Relaxed structures: P-3m1 Ni2In3(10-10) on Cmcm Pd3Te2(010)

4 cells of Ni2In3(10-10) on 3 of Pd3Te2(010), with [1-210] along [10-1]; the film is strained by +3.6% and −2.9% in the plane and +0.0% along its normal. The learned potential PET-MAD placed the film on the substrate, for up to three pairs of terminations. DFT then relaxed up to 6 Å on each side of the interface, with the rest of the substrate held and the rest of the film rigid, and the same atoms of each slab alone.

The interface (48 In, 32 Ni, 36 Pd and 24 Te atoms), relaxed in r2SCAN+rVV10:
140
Lattice="3.8749 7.9694 0 -7.7499 7.9694 0 0 0 40.32" pbc="T T F"
Pd -1.93 1.994 6.971
Pd -5.805 9.963 6.971
Pd -1.93 9.963 6.971
Te 0.005 0.026 7.152
Te 0.008 3.961 7.16
Te -3.869 7.995 7.152
Te 0.005 7.995 7.152
Te -3.867 11.93 7.16
Te 0.008 11.93 7.16
Pd -5.806 5.977 7.694
Pd -1.931 5.977 7.694
Pd 1.944 5.977 7.694
Pd -1.94 3.491 9.255
Pd -5.815 8.466 9.25
Pd -1.94 8.466 9.25
Pd 1.935 8.466 9.25
Pd -5.815 11.46 9.255
Pd -1.94 11.46 9.255
Te -5.811 5.978 10.312
Te -1.936 5.978 10.312
Te 1.939 5.978 10.312
Te -0.002 1.991 10.464
Te -3.877 9.96 10.464
Te -0.002 9.96 10.464
Pd -3.875 4.525 11.499
Pd 0 4.525 11.499
Pd -3.875 7.429 11.499
Pd 0 7.429 11.499
Pd -3.875 12.494 11.499
Pd -3.875 15.399 11.499
Pd -0.05 1.986 13.049
Pd -3.868 9.913 13.129
Pd -0.029 10.038 13.176
Te -5.812 7.907 13.447
Te 1.883 3.934 13.516
Te -2.007 11.985 13.54
Te -1.983 4.024 13.56
Te -1.876 8.007 13.641
Te 1.847 8.028 13.594
Pd 0.03 5.975 13.959
Pd -3.984 13.946 13.971
Pd -3.976 5.98 14.124
Pd 0.165 0.48 15.396
Pd -0.152 3.376 15.501
Pd -3.864 11.46 15.496
Pd -0.123 8.715 15.716
Pd -3.28 8.616 15.86
Pd -3.153 3.649 16.009
Te -0.395 5.888 16.604
Te -5.67 9.806 16.612
Te -4.031 13.998 16.671
Te -3.836 6.189 16.859
Te 2.17 9.476 16.959
Te -1.662 10.745 17.007
Pd 1.772 4.38 17.296
Pd 1.388 7.15 18.077
Pd -0.828 3.642 18.257
Pd -1.278 8.26 18.285
Pd -2.053 13.433 18.321
Pd -3.866 9.395 18.434
In -6.363 8.01 19.32
Ni -1.071 1.12 19.443
Ni -3.925 6.976 19.39
Ni -1.978 10.931 19.505
In -4.393 11.956 19.471
Ni 0.897 5.109 19.642
In -1.588 5.88 19.564
In 0.413 9.957 19.576
In 0.759 2.661 20.541
In -4.125 4.64 20.57
In 2.768 6.691 20.555
Ni 0.306 7.548 20.682
Ni -1.656 3.572 20.794
In -2.224 8.572 20.763
Ni -2.634 13.551 20.836
Ni -4.589 9.619 20.867
In 0.088 5.29 22.038
In -4.824 7.284 21.962
In 2.039 9.252 22
In -2.817 11.263 22.016
Ni -0.296 3.034 23.25
In -2.689 4.032 23.197
Ni 1.677 7.026 23.249
In -0.705 8.016 23.218
Ni -3.188 8.996 23.248
In -5.603 10.01 23.222
Ni -1.245 13.013 23.241
In -3.655 13.992 23.217
In -0.203 0.627 24.494
In 1.734 4.611 24.494
Ni -0.665 5.607 24.505
In -3.109 6.604 24.494
Ni -5.508 7.6 24.505
Ni 1.273 9.592 24.505
In -1.172 10.588 24.494
Ni -3.571 11.584 24.505
In -0.949 3.321 25.762
In 0.988 7.305 25.762
In -3.855 9.298 25.762
In -1.918 13.282 25.762
Ni 0.707 5.021 27.018
In -1.689 6.02 27.028
Ni -4.136 7.013 27.018
In -6.533 8.012 27.028
Ni 2.645 9.006 27.018
In 0.248 10.005 27.028
Ni -2.199 10.998 27.018
In -4.595 11.997 27.028
In 0.757 2.621 28.252
Ni -1.638 3.615 28.274
In -4.086 4.613 28.252
In 2.695 6.605 28.252
Ni 0.299 7.599 28.274
In -2.149 8.598 28.252
Ni -4.544 9.592 28.274
Ni -2.607 13.576 28.274
In 0.059 5.308 29.551
In -4.785 7.301 29.551
In 1.996 9.293 29.551
In -2.848 11.285 29.551
In -2.682 4.07 30.745
In -0.745 8.054 30.745
In -5.588 10.047 30.745
In -3.651 14.031 30.745
Ni -0.273 3.048 30.783
Ni 1.664 7.033 30.783
Ni -3.18 9.025 30.783
Ni -1.242 13.01 30.783
Ni -0.619 5.619 32.068
Ni -5.462 7.611 32.068
Ni 1.319 9.603 32.068
Ni -3.525 11.596 32.068
In -0.145 0.652 32.196
In 1.792 4.637 32.196
In -3.051 6.629 32.196
In -1.114 10.614 32.196
In -1.198 3.465 33.33
In 0.739 7.45 33.33
In -4.104 9.442 33.33
In -2.167 13.427 33.33

The strained slab of P-3m1 Ni2In3(10-10) alone (48 In and 32 Ni atoms), relaxed in r2SCAN+rVV10:
80
Lattice="3.8749 7.9694 0 -7.7499 7.9694 0 0 0 28" pbc="T T F"
In -1.488 5.963 7.095
In -6.333 7.954 7.095
In 0.447 9.945 7.095
In -4.396 11.938 7.095
Ni -1.013 1.113 7.299
Ni 0.925 5.097 7.299
Ni -3.918 7.091 7.299
Ni -1.982 11.073 7.299
In 0.875 2.656 8.128
In -3.968 4.649 8.123
In 2.813 6.641 8.127
In -2.031 8.633 8.133
Ni -1.507 3.589 8.306
Ni 0.43 7.573 8.306
Ni -4.414 9.566 8.307
Ni -2.476 13.55 8.306
In 0.111 5.312 9.649
In -4.733 7.304 9.649
In 2.048 9.297 9.649
In -2.795 11.29 9.649
In -2.596 4.06 10.763
In -0.657 8.044 10.767
In -5.501 10.037 10.766
In -3.564 14.022 10.765
Ni -0.191 3.045 10.854
Ni 1.747 7.029 10.854
Ni -3.096 9.022 10.853
Ni -1.159 13.007 10.855
In -0.122 0.65 12.105
In 1.816 4.635 12.105
Ni -0.584 5.631 12.116
In -3.028 6.628 12.105
Ni -5.427 7.623 12.116
Ni 1.354 9.616 12.116
In -1.091 10.612 12.105
Ni -3.49 11.608 12.116
In -0.868 3.345 13.373
In 1.07 7.329 13.373
In -3.774 9.322 13.373
In -1.837 13.306 13.373
Ni 0.789 5.045 14.629
In -1.608 6.044 14.639
Ni -4.055 7.037 14.629
In -6.452 8.036 14.639
Ni 2.726 9.03 14.629
In 0.33 10.028 14.639
Ni -2.118 11.022 14.629
In -4.514 12.021 14.639
In 0.838 2.644 15.863
Ni -1.557 3.638 15.885
In -4.005 4.637 15.863
In 2.776 6.629 15.863
Ni 0.38 7.623 15.885
In -2.068 8.621 15.863
Ni -4.463 9.615 15.885
Ni -2.526 13.6 15.885
In 0.14 5.332 17.162
In -4.704 7.324 17.162
In 2.077 9.317 17.162
In -2.767 11.309 17.162
Ni -0.192 3.072 18.394
In -2.601 4.093 18.356
Ni 1.745 7.056 18.394
In -0.664 8.078 18.356
Ni -3.099 9.049 18.394
In -5.507 10.07 18.356
Ni -1.161 13.034 18.394
In -3.57 14.055 18.356
Ni -0.537 5.643 19.679
Ni -5.381 7.635 19.679
Ni 1.4 9.627 19.679
Ni -3.444 11.62 19.679
In -0.064 0.676 19.807
In 1.873 4.66 19.807
In -2.97 6.653 19.807
In -1.033 10.638 19.807
In -1.117 3.489 20.941
In 0.82 7.473 20.941
In -4.023 9.466 20.941
In -2.086 13.45 20.941

The interface (48 In, 32 Ni, 36 Pd and 24 Te atoms), relaxed in r2SCAN+rVV10:
140
Lattice="3.8749 7.9694 0 -7.7499 7.9694 0 0 0 40.32" pbc="T T F"
Pd -1.93 1.994 7.034
Pd -5.805 9.963 7.034
Pd -1.93 9.963 7.034
Te 0.005 0.026 7.215
Te 0.008 3.961 7.223
Te -3.869 7.995 7.215
Te 0.005 7.995 7.215
Te -3.867 11.93 7.223
Te 0.008 11.93 7.223
Pd -5.806 5.977 7.758
Pd -1.931 5.977 7.758
Pd 1.944 5.977 7.758
Pd -1.94 3.491 9.319
Pd -5.815 8.466 9.314
Pd -1.94 8.466 9.314
Pd 1.935 8.466 9.314
Pd -5.815 11.46 9.319
Pd -1.94 11.46 9.319
Te -5.811 5.978 10.375
Te -1.936 5.978 10.375
Te 1.939 5.978 10.375
Te -0.002 1.991 10.527
Te -3.877 9.96 10.527
Te -0.002 9.96 10.527
Pd -3.875 4.525 11.562
Pd 0 4.525 11.562
Pd -3.875 7.429 11.562
Pd 0 7.429 11.562
Pd -3.875 12.494 11.562
Pd -3.875 15.399 11.562
Pd 0 2.003 13.132
Pd -3.858 9.97 13.177
Pd -0.023 9.965 13.17
Te -5.801 7.98 13.624
Te 1.924 7.993 13.626
Te -5.785 11.954 13.6
Te -1.97 3.962 13.702
Te -1.933 7.947 13.697
Te -1.973 11.938 13.653
Pd 0 5.967 14.025
Pd -3.855 13.96 14.065
Pd -3.935 5.965 14.153
Pd 0.142 3.451 15.539
Pd -0.053 0.575 15.565
Pd -3.836 8.534 15.606
Pd -0.22 11.367 15.627
Pd 0.005 8.515 15.684
Pd -3.847 11.486 15.67
Te 0.145 5.984 16.677
Te -3.872 14.061 16.745
Te -4.05 5.956 16.892
Te -5.841 9.838 16.899
Pd -1.95 4.389 16.986
Te -1.96 9.851 17.1
Te 1.984 9.682 17.158
Pd 2.045 4.441 17.65
Pd -1.697 7.144 18.134
Pd -2.218 12.407 18.183
Pd -4.23 8.286 18.387
In -6.439 6.988 19.364
Pd 2.61 8.209 19.426
In -0.049 8.9 19.395
In -4.306 10.888 19.398
In -1.759 4.826 19.54
In 2.054 5.608 20.262
In -0.782 11.707 20.443
In -2.759 7.679 20.647
In 0.324 1.921 20.654
Ni -2.287 2.625 20.728
Ni -0.327 6.715 20.745
Ni -5.091 8.791 20.817
Ni -3.176 12.778 20.761
Ni -3.586 15.314 21.796
Ni -0.66 9.359 21.923
Ni -5.485 11.308 21.861
In -0.15 4.407 22.026
Ni -2.622 5.311 21.961
In -5.085 6.259 22.005
In 1.664 8.178 21.983
In -3.079 10.313 22.044
In -2.907 3.051 23.189
In -1.028 7.087 23.201
In -5.813 9.04 23.222
In -3.987 13.08 23.157
Ni -1.265 4.778 24.445
In 3.151 7.783 24.441
In 1.21 3.772 24.488
In -3.649 5.761 24.486
Ni -6.114 6.75 24.462
Ni 0.684 8.75 24.451
In -1.685 9.772 24.506
Ni -4.149 10.771 24.471
In -1.193 2.374 25.716
In 0.744 6.359 25.716
Ni -1.655 7.354 25.727
In -4.099 8.351 25.716
Ni -6.498 9.347 25.727
Ni 0.283 11.339 25.727
In -2.162 12.336 25.716
Ni -4.561 13.332 25.727
In -1.939 5.068 26.984
In -6.783 7.06 26.984
In -0.002 9.053 26.984
In -4.845 11.045 26.984
Ni -2.22 2.784 28.24
Ni -0.283 6.768 28.24
Ni -5.126 8.761 28.24
Ni -3.189 12.745 28.24
In 0.227 1.79 28.25
In 2.165 5.775 28.25
In -2.679 7.767 28.25
In -0.742 11.752 28.25
Ni -2.628 5.373 29.495
Ni -0.691 9.358 29.495
Ni -5.535 11.35 29.495
Ni -3.597 15.335 29.495
In -0.212 4.359 29.567
In -5.055 6.351 29.567
In 1.726 8.344 29.567
In -3.118 10.336 29.567
In -2.905 3.095 30.708
In -0.968 7.08 30.708
In -5.812 9.072 30.708
In -3.874 13.057 30.708
Ni -1.28 4.818 32.046
Ni -6.124 6.81 32.046
Ni 0.657 8.803 32.046
Ni -4.187 10.795 32.046
In 1.172 3.77 32.215
In -3.672 5.762 32.215
In 3.109 7.754 32.215
In -1.734 9.747 32.215
Ni -1.788 7.309 33.05
Ni -6.632 9.301 33.05
Ni 0.149 11.293 33.05
Ni -4.694 13.286 33.05
In -1.31 2.462 33.295
In 0.628 6.447 33.295
In -4.216 8.439 33.295
In -2.278 12.424 33.295

The strained slab of P-3m1 Ni2In3(10-10) alone (48 In and 32 Ni atoms), relaxed in r2SCAN+rVV10:
80
Lattice="3.8749 7.9694 0 -7.7499 7.9694 0 0 0 28" pbc="T T F"
In -1.694 4.902 7.082
In -6.541 6.898 7.084
In 0.243 8.887 7.083
In -4.596 10.88 7.081
In 0.143 1.743 8.201
In 2.079 5.726 8.201
In -2.764 7.718 8.199
In -0.827 11.703 8.201
Ni -2.293 2.752 8.308
Ni -0.356 6.737 8.307
Ni -5.198 8.731 8.307
Ni -3.261 12.716 8.308
In -0.224 4.299 9.647
Ni -2.625 5.334 9.601
In -5.067 6.291 9.645
In 1.714 8.284 9.646
Ni -0.688 9.319 9.602
In -3.131 10.274 9.647
Ni -5.533 11.309 9.599
Ni -3.594 15.294 9.604
In -2.954 3.065 10.821
In -1.017 7.049 10.82
In -5.861 9.041 10.821
In -3.923 13.024 10.82
In 1.19 3.762 12.133
Ni -1.268 4.762 12.12
In -3.654 5.755 12.134
Ni -6.113 6.753 12.119
In 3.127 7.746 12.134
Ni 0.669 8.746 12.119
In -1.717 9.739 12.134
Ni -4.175 10.738 12.12
In -1.207 2.354 13.364
In 0.731 6.338 13.364
Ni -1.669 7.334 13.375
In -4.113 8.331 13.364
Ni -6.512 9.327 13.375
Ni 0.269 11.319 13.375
In -2.176 12.315 13.364
Ni -4.575 13.311 13.375
In -1.953 5.048 14.632
In -6.796 7.04 14.632
In -0.015 9.033 14.632
In -4.859 11.025 14.632
In 0.213 1.77 15.898
Ni -2.234 2.763 15.888
In 2.151 5.755 15.898
Ni -0.296 6.748 15.888
In -2.693 7.747 15.898
Ni -5.14 8.74 15.888
In -0.755 11.732 15.898
Ni -3.203 12.725 15.888
Ni -2.642 5.353 17.143
Ni -0.705 9.337 17.143
Ni -5.548 11.33 17.143
Ni -3.611 15.314 17.143
In -0.225 4.339 17.215
In -5.069 6.331 17.215
In 1.712 8.323 17.215
In -3.132 10.316 17.215
In -2.919 3.075 18.356
In -0.982 7.06 18.356
In -5.825 9.052 18.356
In -3.888 13.037 18.356
Ni -1.294 4.798 19.693
Ni -6.138 6.79 19.693
Ni 0.643 8.783 19.693
Ni -4.2 10.775 19.693
In 1.158 3.749 19.863
In -3.686 5.742 19.863
In 3.095 7.734 19.863
In -1.748 9.726 19.863
Ni -1.802 7.288 20.697
Ni -6.646 9.281 20.697
Ni 0.135 11.273 20.697
Ni -4.708 13.265 20.697
In -1.323 2.442 20.943
In 0.614 6.427 20.943
In -4.23 8.419 20.943
In -2.292 12.404 20.943

The interface (48 In, 32 Ni, 36 Pd and 24 Te atoms), relaxed in r2SCAN+rVV10:
140
Lattice="3.8749 7.9694 0 -7.7499 7.9694 0 0 0 40.96" pbc="T T F"
Te -1.947 5.978 6.645
Te 1.928 5.978 6.645
Te -1.947 13.948 6.645
Pd -3.886 4.599 7.996
Pd -0.012 4.599 7.996
Pd -3.885 7.362 7.994
Pd -0.01 7.362 7.994
Pd -3.886 12.569 7.996
Pd -3.885 15.331 7.994
Pd -0.014 1.99 9.507
Pd -3.889 9.96 9.507
Pd -0.014 9.959 9.507
Te -1.95 3.894 9.745
Te -5.825 8.055 9.748
Te -1.951 8.055 9.748
Te 1.924 8.055 9.748
Te -5.825 11.863 9.745
Te -1.95 11.863 9.745
Pd -3.887 5.978 10.4
Pd -0.012 5.978 10.4
Pd -3.887 13.948 10.4
Pd 0.001 0.536 11.992
Pd 0 3.45 11.992
Pd -3.874 8.505 11.992
Pd 0.001 8.505 11.992
Pd -3.875 11.419 11.992
Pd 0 11.419 11.992
Te -3.875 5.977 12.973
Te 0 5.977 12.973
Te -3.875 13.946 12.973
Te -1.937 1.992 13.196
Te -5.812 9.962 13.196
Te -1.937 9.962 13.196
Pd -1.926 4.532 14.188
Pd 1.956 4.582 14.212
Pd -5.86 7.424 14.198
Pd -1.952 7.437 14.195
Pd 1.902 7.456 14.249
Pd -1.912 12.484 14.163
Pd -5.815 9.915 15.843
Pd -2.204 9.884 15.787
Pd 1.921 9.962 15.857
Te 0.062 4.061 16.105
Te -3.974 7.805 16.233
Te -0.211 8.067 16.26
Te -3.95 11.955 16.315
Te -3.818 3.985 16.379
Te 3.831 8.006 16.445
Pd -2.055 13.877 16.591
Pd -1.94 5.941 16.677
Pd 1.906 6.059 16.779
Pd -1.69 11.112 18.206
Pd -5.726 8.291 18.278
Pd -2.099 8.274 18.287
Pd -5.878 11.541 18.269
Pd -3.09 4.442 19.005
Te -0.691 3.174 19.128
Te 1.107 7.292 19.202
In -1.685 13.685 19.237
Pd -4.054 14.95 19.275
Te -3.967 9.905 19.355
In -1.752 6.404 20.239
In -0.096 10.14 20.198
Ni 0.49 5.08 20.36
Ni -4.075 7.588 20.432
Ni 2.326 9.258 20.452
In -4.746 12.567 20.616
Ni -2.358 11.41 20.672
Ni -1.626 3.936 21.488
In 0.711 2.598 21.738
In -4.076 4.933 21.707
Ni 0.341 7.913 21.668
Ni -2.608 13.871 21.7
Ni -4.48 10.03 21.831
In 3.01 7.302 21.893
In -2.168 8.848 21.86
In 0.092 5.611 22.878
In -4.988 7.72 22.863
In 1.767 9.78 22.961
In -2.883 11.679 23.074
Ni -0.293 3.417 24.236
In -2.638 4.455 24.204
Ni -5.089 5.445 24.208
Ni 1.669 7.404 24.207
In -0.722 8.342 24.281
Ni -3.214 9.363 24.252
In -5.591 10.389 24.272
In -3.626 14.349 24.333
In -0.222 1.008 25.483
In 1.716 4.992 25.483
Ni -0.683 5.988 25.494
In -3.128 6.984 25.483
Ni -5.527 7.98 25.494
Ni 1.254 9.973 25.494
In -1.19 10.969 25.483
Ni -3.589 11.965 25.494
In -0.968 3.702 26.75
In 0.97 7.686 26.75
In -3.874 9.679 26.75
In -1.936 13.663 26.75
Ni -1.249 1.417 28.007
Ni 0.689 5.402 28.007
In -1.708 6.401 28.017
Ni -4.155 7.394 28.007
In -6.551 8.393 28.017
In 0.23 10.385 28.017
Ni -2.217 11.379 28.007
In -4.614 12.378 28.017
In 0.739 3.001 29.241
In -4.105 4.994 29.241
In 2.676 6.986 29.241
In -2.168 8.979 29.241
Ni -1.657 3.995 29.263
Ni 0.281 7.98 29.263
Ni -4.563 9.973 29.263
Ni -2.625 13.957 29.263
In 0.04 5.689 30.54
In -4.804 7.681 30.54
In 1.977 9.674 30.54
In -2.866 11.666 30.54
In -2.701 4.45 31.734
In -0.763 8.435 31.734
In -5.607 10.428 31.734
In -3.67 14.412 31.734
Ni -0.292 3.429 31.772
Ni -5.136 5.421 31.772
Ni 1.645 7.414 31.772
Ni -3.198 9.406 31.772
Ni -0.637 6 33.057
Ni -5.481 7.992 33.057
Ni 1.3 9.984 33.057
Ni -3.543 11.977 33.057
In -0.164 1.033 33.185
In 1.773 5.018 33.185
In -3.07 7.01 33.185
In -1.133 10.995 33.185
In -1.217 3.846 34.319
In 0.721 7.83 34.319
In -4.123 9.823 34.319
In -2.185 13.807 34.319
